Relaxed point defects in BaZnSiO4 (P63)

Each is one defect in a periodic cell, named by the atoms that it adds and removes. Nearby atoms may have rearranged, and its site needn't be the most stable one. Unless it was free, the lattice is the bulk crystal's, which may come from another functional.

Si in place of one O atom (Ba18O71Si19Zn18, charge -2), loosely relaxed in r2SCAN:
126
Lattice="9.0965 0 -8.7279 -4.5482 7.8778 -8.7279 4.5482 7.8778 8.7279" pbc="T T T"
Ba 4.311 7.835 -15.424
Si 6.186 5.183 -13.617
Si 1.527 7.848 -13.586
Si 6.146 10.52 -13.627
O 4.791 9.643 -13.302
O 2.895 7.187 -12.975
O 6.247 6.4 -12.52
O 6.346 11.708 -12.53
O 7.098 2.94 -10.859
O 3.292 5.091 -10.891
Ba 4.592 7.836 -10.937
O 7.397 8.425 -10.892
O 2.974 10.346 -10.928
O -1.47 8.272 -10.768
Si 7.485 2.653 -9.302
Si 3.024 5.19 -9.288
Si 7.574 7.938 -9.347
Si 2.957 10.487 -9.303
Si 7.718 12.967 -9.257
O 7.518 6.302 -9.228
Si -1.486 7.943 -9.161
O 7.451 11.356 -9.155
O 6.293 13.746 -9.109
O 7.584 1.056 -8.959
O 8.936 3.354 -9.016
O 1.607 5.955 -9.031
O 1.602 11.285 -8.888
O 4.27 11.356 -8.879
O 8.981 8.53 -8.787
O 3.014 3.661 -8.705
O 4.253 6.068 -8.669
O 3.055 8.986 -8.676
O 6.252 8.534 -8.573
O -2.844 8.605 -8.515
O -0.156 8.591 -8.505
Zn 5.906 10.427 -8.498
O 6.346 3.401 -8.397
Zn 6.013 5.316 -8.432
Zn 1.582 7.778 -8.338
O 8.719 13.45 -8.058
Ba 8.968 5.329 -6.981
Ba 8.779 10.584 -6.874
Ba 4.694 13.335 -6.882
Ba 4.609 2.307 -6.777
Ba -0.079 10.725 -6.773
Ba -0.014 5.206 -6.7
O 6.293 5.777 -6.561
O 1.81 7.281 -6.482
Ba 4.566 7.908 -6.539
O 5.87 10.707 -6.547
O -2.696 5.885 -6.354
O 8.645 7.841 -5.668
Si 10.264 8.014 -5.419
Si 6.142 5.323 -5.01
Si 1.473 2.698 -4.861
Si 1.557 7.769 -4.947
O 1.47 9.403 -4.852
O -1.647 9.533 -4.877
Si 5.952 10.704 -4.922
Si 1.51 13.194 -4.893
O 4.8 4.424 -4.79
O 9.273 12.327 -4.762
O -0.002 12.581 -4.761
O 2.901 1.918 -4.659
O -1.669 4.154 -4.673
O 7.494 4.477 -4.599
O 6.031 1.569 -4.507
O 5.924 12.271 -4.463
O 1.634 4.27 -4.443
O 0.192 7.046 -4.423
O 7.335 10.02 -4.43
O 4.702 9.832 -4.339
O 4.731 15 -4.287
Zn 7.634 2.577 -4.169
O 6.023 6.725 -4.177
Zn 7.461 8.05 -4.159
Zn 3.213 5.321 -4.06
O 2.879 7.239 -4.146
Zn 7.641 13.134 -4.104
Zn -1.549 7.817 -4.039
Zn 2.902 10.437 -4.029
O 2.572 12.34 -4.011
Si 11.069 7.562 -3.361
Ba -0.196 5.036 -2.539
Ba -0.076 10.57 -2.544
Ba 4.611 2.671 -2.426
Ba 8.981 5.064 -2.361
Ba 8.986 10.544 -2.356
Ba 4.477 13.142 -2.331
O 3.776 5.233 -2.175
Ba 4.541 7.923 -2.176
O 7.324 8.263 -2.199
O 2.623 10.08 -2.125
O -0.578 13.192 -1.929
Zn 10.666 7.773 -0.995
Si 3.147 5.185 -0.667
O 1.713 5.954 -0.596
Si 7.578 7.914 -0.629
Si 2.939 10.394 -0.556
O 7.587 6.297 -0.379
O 4.37 11.194 -0.418
O 3.007 3.601 -0.288
O 2.972 14.197 -0.281
O 9.014 8.562 -0.215
O 3.119 8.918 0.121
O 1.726 11.279 0.064
O 6.346 8.556 0.231
Zn 6.089 5.313 0.35
O 4.257 5.931 0.287
Zn 1.61 7.713 0.269
Zn 1.479 2.646 0.413
Zn 5.976 10.455 0.378
Zn 1.547 13.145 0.523
O 1.851 7.053 2.149
Ba 4.42 7.906 2.232
O 1.51 3.237 2.305
O 6.513 5.253 2.269
O 10.656 7.701 2.263
O 5.563 10.529 2.299
O 1.724 9.54 3.03
O 6.044 6.88 4.335
Zn 7.581 7.981 4.711
Zn 2.859 10.047 4.667
O 4.87 9.842 4.752
Zn 3.005 5.488 4.952
Ba 4.866 7.904 6.606

Si in place of one O atom (Ba18O71Si19Zn18, charge +3, atomic moments summing to 0.6 μB), loosely relaxed in r2SCAN:
126
Lattice="9.0965 0 -8.7279 -4.5482 7.8778 -8.7279 4.5482 7.8778 8.7279" pbc="T T T"
Ba 4.519 7.807 -15.263
Si 1.511 7.809 -13.719
Si 6.152 5.311 -13.593
Si 6.035 10.61 -13.604
O 6.029 6.855 -13.035
O 2.814 7.258 -12.907
O 4.856 10.134 -12.624
O 3.515 5.233 -10.977
Ba 4.584 7.86 -10.959
O 7.965 8.144 -10.857
O -1.641 8.184 -10.883
Si 7.523 2.535 -9.374
Si 3.07 5.24 -9.423
Si -1.522 7.887 -9.285
Si 7.65 7.894 -9.274
Si 2.909 10.537 -9.348
O 7.455 11.495 -9.258
O 1.614 5.946 -9.197
Si 7.702 13.104 -9.193
O 7.529 6.276 -9.08
O 4.291 11.35 -9.031
O 3.078 3.684 -8.942
O 6.231 8.583 -8.851
O 3.094 8.977 -8.926
O 6.293 3.438 -8.797
O -0.14 8.579 -8.794
O 7.679 1.112 -8.583
O 4.204 6.114 -8.646
Zn 1.619 7.789 -8.6
O -2.831 8.562 -8.571
Zn 5.946 10.467 -8.603
O 1.637 11.219 -8.598
Zn 5.941 5.33 -8.527
O 8.882 8.531 -8.404
O 8.731 13.485 -8.002
Ba 8.751 5.091 -7.005
Ba 0.126 5.273 -6.854
Ba 4.629 13.162 -6.883
Ba 4.49 2.754 -6.754
Ba 0.026 10.258 -6.81
Ba 8.901 10.75 -6.822
Ba 4.548 7.937 -6.672
O 6.05 5.565 -6.557
O 1.734 7.655 -6.642
O 6.001 10.684 -6.625
O 6.303 15.231 -6.535
O 10.096 2.691 -6.417
O -2.489 5.38 -6.422
Si 10.516 7.815 -5.314
Si 1.502 2.699 -5.02
Si 6.073 5.31 -4.952
O 9.128 7.105 -4.972
Si 1.522 7.818 -5.036
O 10.714 9.352 -4.95
Si 6.012 10.613 -4.991
Si 1.418 13.234 -4.903
O 6.031 1.558 -4.832
O 9.246 12.444 -4.767
O 0.121 7.076 -4.653
O 1.426 9.406 -4.658
O 2.873 1.946 -4.569
O 10.951 4.41 -4.578
O 7.443 4.474 -4.641
O -1.667 9.838 -4.609
O 1.478 4.248 -4.531
O 4.761 4.447 -4.513
O 4.7 9.787 -4.479
O 7.386 9.855 -4.528
O 4.663 14.983 -4.498
O 5.971 12.154 -4.444
O 2.822 7.154 -4.316
O 6.071 6.762 -4.201
Zn 7.475 2.592 -4.105
Zn 3.069 5.255 -4.074
Zn -1.498 7.961 -4.062
Zn 7.559 7.985 -4.112
Zn 7.581 13.205 -4.127
O -1.831 4.478 -4.022
Zn 2.96 10.392 -4.003
O 2.222 12.219 -3.944
Ba 9.134 10.601 -2.453
Ba 8.794 5.206 -2.404
Ba 0.113 5.422 -2.402
Ba 4.399 13.14 -2.404
Ba 4.435 2.674 -2.332
Ba 4.471 7.766 -2.257
Ba 0.177 10.458 -2.343
O 7.122 2.802 -2.203
O 8.127 7.983 -2.236
O 11.77 9.998 -2.201
O 3.142 5.194 -2.101
O 2.828 9.932 -2.07
O -0.531 13.468 -1.844
Si 7.704 7.895 -0.663
O -0.14 3.326 -0.529
Si 3.015 5.227 -0.474
O 10.838 6.036 -0.487
Si 2.964 10.391 -0.503
O 6.282 8.656 -0.364
O 7.526 6.306 -0.3
O 4.316 11.28 -0.305
O 3.007 14.158 -0.307
O 1.631 6.034 -0.116
O 1.631 11.254 -0.124
O 3.007 3.665 0.015
O 4.318 6.052 0.091
Zn 6.048 10.531 0.087
O 8.89 8.58 0.215
Zn 10.677 7.848 0.301
Zn 1.436 2.595 0.361
Zn 6.048 5.24 0.364
O 3.04 9.006 0.378
Zn 1.562 13.125 0.423
Zn 1.55 7.815 0.608
Ba 4.915 8.026 1.942
O 5.998 10.55 2.077
O 6.472 5.368 2.301
Si 2.856 5.3 2.932
O 4.321 4.854 3.777
O 2.696 6.803 3.906
O 4.754 9.742 4.261
O 5.92 6.879 4.38
Zn 7.544 7.957 4.628
Zn 3.012 10.473 4.641
Zn 3.069 5.355 5.379
Ba 4.74 8.181 6.524

Si in place of one O atom (Ba18O71Si19Zn18, charge +1, atomic moments summing to 0.4 μB), relaxed in r2SCAN:
126
Lattice="9.0965 0 -8.7279 -4.5482 7.8778 -8.7279 4.5482 7.8778 8.7279" pbc="T T T"
Ba 4.481 8.018 -15.402
Si 1.509 7.785 -13.768
Si 6.19 5.385 -13.571
Si 6.077 10.527 -13.585
O 4.748 9.663 -13.191
O 2.846 7.202 -13.033
O 6.359 6.609 -12.492
Ba 4.461 7.83 -10.969
O 2.804 10.164 -10.956
O 7.414 2.661 -10.935
O 3.292 5.203 -10.917
O -1.527 7.987 -10.925
Si 2.975 10.438 -9.355
Si 7.558 13.192 -9.393
Si 7.525 2.633 -9.313
Si 3.023 5.217 -9.319
Si -1.498 7.892 -9.301
O 7.632 6.271 -9.055
Si 7.776 7.884 -9.119
O 6.331 8.621 -9.074
O 4.33 11.315 -9.096
O 1.62 5.992 -9.017
O 7.49 11.608 -8.976
O 8.886 3.412 -8.853
O 2.95 3.656 -8.865
O -1.466 6.311 -8.907
O 7.608 1.078 -8.838
O -2.867 8.598 -8.75
O -0.154 8.64 -8.758
O 1.647 11.221 -8.841
O 6.197 3.381 -8.73
O 3.129 8.966 -8.661
O 4.273 6.011 -8.63
Zn 5.982 10.452 -8.565
Zn 6.065 5.299 -8.459
O 8.727 13.937 -8.531
Zn 1.576 7.838 -8.395
O 8.677 8.442 -7.818
Ba 4.648 13.09 -6.886
Ba 4.399 2.665 -6.769
Ba -0.044 10.503 -6.756
Ba 9.054 5.155 -6.726
Ba 0.003 5.32 -6.733
Ba 8.923 10.882 -6.656
O 6.431 5.695 -6.597
Ba 4.553 7.847 -6.598
O 5.781 10.457 -6.569
O 6.241 15.318 -6.616
O 1.777 7.491 -6.484
O -2.893 5.935 -6.381
O 2.018 12.839 -6.38
Si 10.464 8.003 -5.184
O 4.68 4.567 -4.963
Si 6.11 5.326 -5.048
Si 1.511 2.665 -4.894
Si 1.562 7.772 -4.893
Si 5.962 10.563 -4.944
Si 1.483 12.997 -4.85
O 5.995 1.523 -4.809
O -0.04 12.404 -4.814
O 2.871 1.786 -4.67
O -1.642 4.357 -4.732
O 9.195 7.082 -4.698
O 1.441 9.382 -4.612
O 6 12.149 -4.555
O 9.338 12.462 -4.566
O 7.357 4.418 -4.508
O 0.184 7.006 -4.479
O 10.403 9.491 -4.502
O 7.383 9.873 -4.535
O 4.703 14.91 -4.521
O 6.06 6.78 -4.299
O -1.693 9.744 -4.315
Zn 7.535 2.526 -4.163
O 10.521 4.165 -4.249
Zn 7.572 7.989 -4.177
O 4.728 9.793 -4.201
O 1.639 4.099 -4.138
O 2.876 7.175 -4.131
Zn 7.589 13.17 -4.104
Zn 3.184 5.256 -3.893
Zn 2.929 10.274 -3.76
O 2.418 12.169 -3.779
Zn -1.328 7.954 -3.744
Ba 4.619 2.44 -2.469
Ba -0.243 5.086 -2.481
Ba 0.022 10.833 -2.484
Ba 8.849 5.326 -2.423
Ba 4.767 7.78 -2.265
Ba 9.085 10.542 -2.337
Ba 4.505 13.189 -2.345
O 4.288 5.039 -2.231
O 7.62 8.04 -2.174
O -1.102 13.328 -2.235
O -0.518 8.18 -1.814
O 2.622 9.617 -1.757
O 2.02 5.878 -1.398
Zn 1.509 7.729 -1.15
Si 3.363 5.119 -0.876
O 10.655 6.028 -0.454
Si 7.575 7.927 -0.549
O 3.056 3.614 -0.339
Si 2.753 10.455 -0.322
O 4.194 11.202 -0.278
O 1.514 11.504 -0.213
O 7.544 6.346 -0.14
O 6.198 8.628 0.004
O 8.892 8.689 0.013
O 4.275 5.955 0.214
Zn 10.614 7.852 0.218
Zn 1.52 2.639 0.258
Zn 5.913 10.527 0.295
Zn 6.079 5.201 0.412
Zn 1.463 13.341 0.414
O 2.563 9.467 1.021
Si 1.348 8.131 1.14
O 1.617 2.775 2.243
Ba 4.645 7.835 2.152
O 5.881 10.79 2.234
O 2.756 7.263 4.044
O 5.983 6.708 4.278
O 4.77 9.676 4.357
Zn 2.975 10.383 4.541
Zn 2.906 5.413 4.582
Zn 7.532 7.821 4.574
Ba 4.59 7.932 6.437

Si in place of one O atom (Ba18O71Si19Zn18, charge +5, atomic moments summing to 0.6 μB), loosely relaxed in r2SCAN:
126
Lattice="9.0965 0 -8.7279 -4.5482 7.8778 -8.7279 4.5482 7.8778 8.7279" pbc="T T T"
Ba 4.521 7.706 -15.362
Si 6.059 10.651 -13.79
Si 1.649 7.849 -13.727
Si 6.117 5.25 -13.612
O 2.995 7.211 -13.051
O 6.124 6.699 -12.837
O 5.134 10.645 -12.478
O 3.241 5.182 -10.912
Ba 4.547 7.869 -10.934
O -1.608 7.989 -10.917
O 2.846 10.071 -10.896
O 7.927 8.231 -10.824
Si 7.515 2.585 -9.408
Si 7.623 13.169 -9.436
Si 3.017 5.261 -9.318
Si -1.455 7.896 -9.294
Si 7.59 7.933 -9.256
Si 2.929 10.484 -9.324
O 7.465 6.316 -9.05
O 1.57 5.932 -8.994
O 4.259 11.388 -9.014
O 7.52 11.61 -8.992
O -1.454 6.323 -8.892
O 6.277 3.453 -8.803
O 3.121 3.735 -8.757
O -0.072 8.626 -8.836
O 6.189 8.642 -8.827
O 7.701 1.128 -8.694
O 4.208 6.199 -8.712
O -2.758 8.656 -8.656
O 8.863 13.932 -8.72
Zn 5.949 10.531 -8.572
Zn 5.894 5.328 -8.509
O 2.981 9.115 -8.455
Zn 1.638 7.736 -8.409
O 8.83 8.487 -8.318
Ba 8.647 5.101 -6.933
Ba 4.746 13.162 -6.855
Ba 0.461 10.144 -6.763
Ba 4.588 2.743 -6.679
Ba -0.025 5.292 -6.69
Ba 8.932 10.686 -6.746
Ba 4.584 7.927 -6.606
O 6.034 10.652 -6.597
O 6.283 15.325 -6.578
O 6.018 5.392 -6.524
O 9.704 2.463 -6.372
O 1.809 7.546 -6.424
O 2.114 12.628 -6.442
Si 10.679 7.483 -5.12
Si 1.439 13.159 -5.082
Si 6.003 10.623 -4.971
Si 6.038 5.294 -4.894
O 9.163 7.097 -4.865
O -1.675 9.788 -4.91
O 6.271 1.597 -4.815
Si 1.573 2.712 -4.819
Si 1.539 7.727 -4.82
O 2.974 1.898 -4.62
O 9.301 12.284 -4.553
O -1.667 4.353 -4.505
O 7.429 4.54 -4.476
O 0.082 7.054 -4.545
O 1.454 9.332 -4.494
O 4.651 9.844 -4.464
O 7.356 9.848 -4.463
O 5.97 12.173 -4.458
O 4.757 4.433 -4.403
O 4.835 15.068 -4.383
O 6.003 6.824 -4.313
Zn 7.721 2.643 -4.063
O 1.569 4.164 -4.109
Zn -1.527 8.017 -4.053
Zn 7.538 7.971 -4.106
Zn 7.614 13.163 -4.097
O 2.744 7.05 -3.955
Zn 2.911 10.525 -4.013
O 1.901 12.22 -3.86
Zn 3.138 5.185 -3.706
Ba 4.712 2.386 -2.518
Ba -0.191 5.375 -2.472
Ba 8.794 5.291 -2.281
Ba 4.597 8.058 -2.342
Ba 0.127 10.573 -2.332
Ba 9.011 10.572 -2.269
O -1.012 13.157 -2.311
Ba 4.473 13.164 -2.326
O 7.784 7.976 -2.167
O 11.735 10.144 -2.247
O 2.936 10.187 -2.082
O 3.655 4.76 -1.729
O 1.74 6.198 -0.588
O -0.163 3.411 -0.499
O 10.769 6.098 -0.542
Si 7.602 7.971 -0.544
Si 2.982 10.493 -0.489
Si 3.006 5.243 -0.379
O 6.106 3.454 -0.286
O 7.48 6.404 -0.087
O 6.218 8.747 -0.133
O 1.611 11.276 -0.069
O 4.317 11.343 -0.134
O 8.902 8.699 0.101
Zn 1.503 7.923 0.157
O 3.02 9.017 0.24
Zn 10.665 7.911 0.253
Zn 6.06 10.648 0.315
Zn 1.54 13.174 0.309
Zn 1.21 2.516 0.501
Zn 6.12 5.206 0.463
O 4.104 5.824 0.793
O 2.554 4.138 0.878
Ba 4.72 8.309 2.103
Si 3.061 5.18 2.155
O 1.636 13.406 2.245
O 2.218 6.652 2.28
O 5.885 10.76 2.295
O 2.006 4.4 3.346
O 4.294 5.109 3.285
O 2.072 8.986 3.574
O 6.093 6.853 3.973
O 4.887 9.663 4.475
Zn 7.609 7.908 4.567
Zn 3.084 10.381 4.619
Zn 2.791 5.495 4.793
Ba 4.727 7.984 6.603

Si in place of one O atom (Ba18O71Si19Zn18, charge -1, atomic moments summing to 0.4 μB), loosely relaxed in r2SCAN:
126
Lattice="9.0965 0 -8.7279 -4.5482 7.8778 -8.7279 4.5482 7.8778 8.7279" pbc="T T T"
Ba 4.32 7.848 -15.409
Si 6.172 5.295 -13.649
Si 1.514 7.844 -13.602
Si 6.123 10.525 -13.632
O 4.774 9.646 -13.303
O 2.876 7.181 -12.981
O 6.167 6.522 -12.576
O 6.314 11.705 -12.523
O 7.193 2.801 -10.972
O 3.298 5.075 -10.898
Ba 4.578 7.865 -10.937
O 7.47 8.408 -10.878
O 2.991 10.365 -10.917
O -1.522 8.301 -10.804
Si 7.494 2.635 -9.374
Si 3.035 5.191 -9.296
Si 7.587 7.933 -9.327
Si 2.947 10.467 -9.288
O 7.536 6.295 -9.218
Si -1.517 7.953 -9.2
Si 7.718 12.938 -9.239
O 7.461 11.327 -9.141
O 6.287 13.713 -9.098
O 7.597 1.056 -8.959
O 8.906 3.377 -9.027
O 1.616 5.952 -9.036
O 1.587 11.259 -8.884
O 4.255 11.325 -8.822
O 3.031 3.664 -8.704
O 4.26 6.077 -8.684
O 8.978 8.51 -8.707
O 3.039 8.96 -8.69
O 6.261 3.387 -8.613
O 6.246 8.519 -8.584
Zn 6.016 5.311 -8.469
O -2.874 8.616 -8.549
O -0.18 8.587 -8.545
Zn 5.91 10.411 -8.478
Zn 1.556 7.775 -8.357
O 8.704 13.43 -8.035
Ba 8.997 5.374 -6.969
Ba 8.8 10.585 -6.85
Ba 4.636 2.331 -6.786
Ba -0.093 10.697 -6.772
Ba 4.688 13.316 -6.844
Ba -0.014 5.255 -6.742
O 6.306 5.702 -6.584
Ba 4.56 7.885 -6.555
O 1.793 7.305 -6.491
O 5.92 10.684 -6.536
O -2.708 5.953 -6.4
O 8.702 7.827 -5.593
Si 10.306 8.025 -5.339
Si 6.132 5.308 -5.019
Si 1.46 2.672 -4.898
Si 1.553 7.776 -4.95
O -1.658 9.558 -4.887
Si 5.972 10.691 -4.911
Si 1.502 13.174 -4.876
O 4.78 4.424 -4.791
O 1.477 9.408 -4.839
O 9.308 12.358 -4.781
O 2.874 1.873 -4.72
O -1.614 4.355 -4.678
O -0.001 12.537 -4.736
O 7.476 4.472 -4.571
O 6.008 1.56 -4.497
O 5.941 12.26 -4.467
O 1.606 4.212 -4.378
O 0.185 7.062 -4.423
O 7.357 10.018 -4.405
O 4.715 9.823 -4.336
O 4.714 14.981 -4.328
Zn 7.611 2.564 -4.171
O 6.004 6.736 -4.23
O 2.868 7.219 -4.156
Zn 7.438 8.053 -4.155
Zn 3.185 5.301 -4.065
Zn 7.655 13.132 -4.105
Zn -1.545 7.853 -4.045
Zn 2.916 10.43 -4.022
O 2.586 12.33 -4.018
Si 10.956 7.372 -3.277
Ba -0.136 5.142 -2.499
Ba -0.044 10.548 -2.523
Ba 4.583 2.666 -2.433
Ba 8.932 4.973 -2.299
Ba 9.014 10.542 -2.338
Ba 4.502 13.149 -2.347
O 3.736 5.239 -2.174
Ba 4.545 7.916 -2.187
O 7.359 8.213 -2.203
O 2.63 10.074 -2.11
O -0.564 13.178 -1.903
Zn 10.678 7.754 -0.879
Si 3.145 5.191 -0.653
Si 7.584 7.898 -0.624
O 1.717 5.976 -0.543
Si 2.96 10.405 -0.546
O 4.381 11.217 -0.429
O 2.991 3.61 -0.276
O 7.589 6.287 -0.345
O 2.938 14.205 -0.332
O 9.014 8.556 -0.207
O 1.743 11.274 0.097
O 6.347 8.568 0.205
O 3.144 8.938 0.15
O 4.274 5.929 0.28
Zn 1.636 7.744 0.299
Zn 1.456 2.655 0.409
Zn 6.095 5.275 0.358
Zn 5.986 10.474 0.36
Zn 1.532 13.153 0.499
O 1.919 7.145 2.201
O 10.659 7.717 2.244
Ba 4.526 7.885 2.184
O 1.476 3.247 2.302
O 6.486 5.278 2.281
O 5.549 10.581 2.267
O 1.735 9.574 3.279
O 6.007 6.854 4.367
O 4.825 9.746 4.634
Zn 2.958 10.354 4.551
Zn 7.566 7.951 4.686
Zn 3.023 5.394 4.987
Ba 4.844 7.907 6.589

Si in place of one Zn atom (Ba18O72Si19Zn17, charge +2), loosely relaxed in r2SCAN:
126
Lattice="9.0965 0 -8.7279 -4.5482 7.8778 -8.7279 4.5482 7.8778 8.7279" pbc="T T T"
Ba 4.575 7.861 -15.319
Si 1.534 7.73 -13.789
Si 6.099 5.266 -13.721
Si 6.123 10.603 -13.653
O 6.026 6.75 -13.035
O 4.873 9.805 -13.01
O 2.789 7.183 -12.899
Ba 4.578 7.893 -10.966
O 2.739 10.303 -11.021
O 7.255 2.397 -10.889
O 3.597 5.237 -10.895
O -1.668 8.208 -10.934
O 7.617 8.204 -10.898
Si 3.082 5.225 -9.352
Si 2.97 10.493 -9.42
Si 7.613 13.122 -9.435
Si 7.511 2.638 -9.293
Si 7.599 7.91 -9.297
Si -1.495 7.978 -9.327
O 1.647 5.987 -9.179
O 7.569 6.294 -9.081
O 4.355 11.326 -9.146
O -1.448 6.378 -9.018
O -0.115 8.705 -8.867
O 1.67 11.315 -8.879
O 7.542 11.614 -8.856
O 3.094 9.009 -8.751
O 8.844 13.991 -8.834
O 6.245 3.471 -8.694
O 6.241 8.584 -8.694
O 7.653 1.151 -8.625
O -2.813 8.64 -8.61
O 8.946 8.567 -8.639
O 4.211 6.023 -8.492
Zn 1.585 7.815 -8.529
Zn 5.985 10.481 -8.507
Zn 6.014 5.375 -8.381
Ba 9.001 5.281 -6.899
Ba 4.612 13.093 -6.88
Ba 4.435 2.746 -6.778
Ba -0.019 5.303 -6.793
Ba 0.039 10.492 -6.834
Ba 9.142 10.552 -6.79
O 1.636 7.533 -6.597
Ba 4.5 7.962 -6.607
O 5.713 10.618 -6.553
O 6.399 15.095 -6.586
O 6.303 5.863 -6.493
O 1.858 12.85 -6.352
O 6.053 1.481 -4.958
Si 6.163 5.307 -4.97
Si 10.59 7.624 -4.984
Si 1.519 7.82 -4.999
Si 1.467 2.711 -4.942
Si 6.003 10.576 -4.949
O 10.713 9.218 -4.751
O -0.214 12.649 -4.759
Si 1.425 13.112 -4.818
O 2.867 1.9 -4.718
O 7.469 4.357 -4.695
O 4.778 4.474 -4.75
O 1.471 9.435 -4.729
O -1.59 9.794 -4.688
O 7.418 9.797 -4.669
O 9.288 12.291 -4.688
O 9.148 7.033 -4.572
O 4.645 14.953 -4.613
O -1.678 4.433 -4.514
O 0.148 7.09 -4.495
O 6.051 12.115 -4.405
O 1.566 4.213 -4.324
O 2.858 7.199 -4.296
Zn 7.546 2.478 -4.234
O 10.866 4.262 -4.21
O 4.772 9.761 -4.244
Zn 3.152 5.301 -4.06
Zn -1.552 7.934 -4.114
Zn 7.525 7.985 -4.068
Zn 7.657 13.155 -4.059
O 6.18 6.603 -3.975
Zn 2.977 10.363 -3.921
O 2.295 12.211 -3.795
Ba 4.543 2.654 -2.459
Ba -0.058 5.294 -2.436
Ba 8.7 5.32 -2.438
Ba 0.1 10.349 -2.372
Ba 9.098 10.54 -2.383
Ba 4.487 13.218 -2.424
O -1.066 12.933 -2.335
O 3.656 5.236 -2.16
Ba 4.615 7.823 -2.19
O 7.736 8.15 -2.098
O 2.73 9.801 -2.038
Si 3.154 5.239 -0.608
O 10.769 6.069 -0.64
O 1.731 6.036 -0.481
Si 7.62 7.948 -0.487
Si 2.914 10.441 -0.546
O -0.174 3.437 -0.362
O 4.286 11.315 -0.432
O 1.598 11.369 -0.257
O 3.049 3.677 -0.158
O 7.564 6.342 -0.157
O 7.522 11.528 -0.201
O 6.229 8.626 0.045
O 8.94 8.616 0.187
Zn 5.929 10.534 0.234
Zn 1.526 13.24 0.18
Zn 1.473 2.677 0.308
O 4.303 6.04 0.25
Zn 10.7 7.818 0.287
Zn 6.061 5.278 0.421
Zn 1.62 7.771 0.36
O 2.939 9.182 0.485
Ba 4.576 7.97 2.137
O 1.675 13.374 2.128
O 1.311 3.004 2.243
O 1.859 7.167 2.241
O 5.718 10.71 2.187
O 5.958 6.806 4.307
O 4.786 9.724 4.441
Zn 7.526 7.943 4.572
Zn 2.991 10.434 4.628
O 2.66 6.81 4.675
Si 3.04 5.231 4.841
Ba 4.616 8.06 6.566
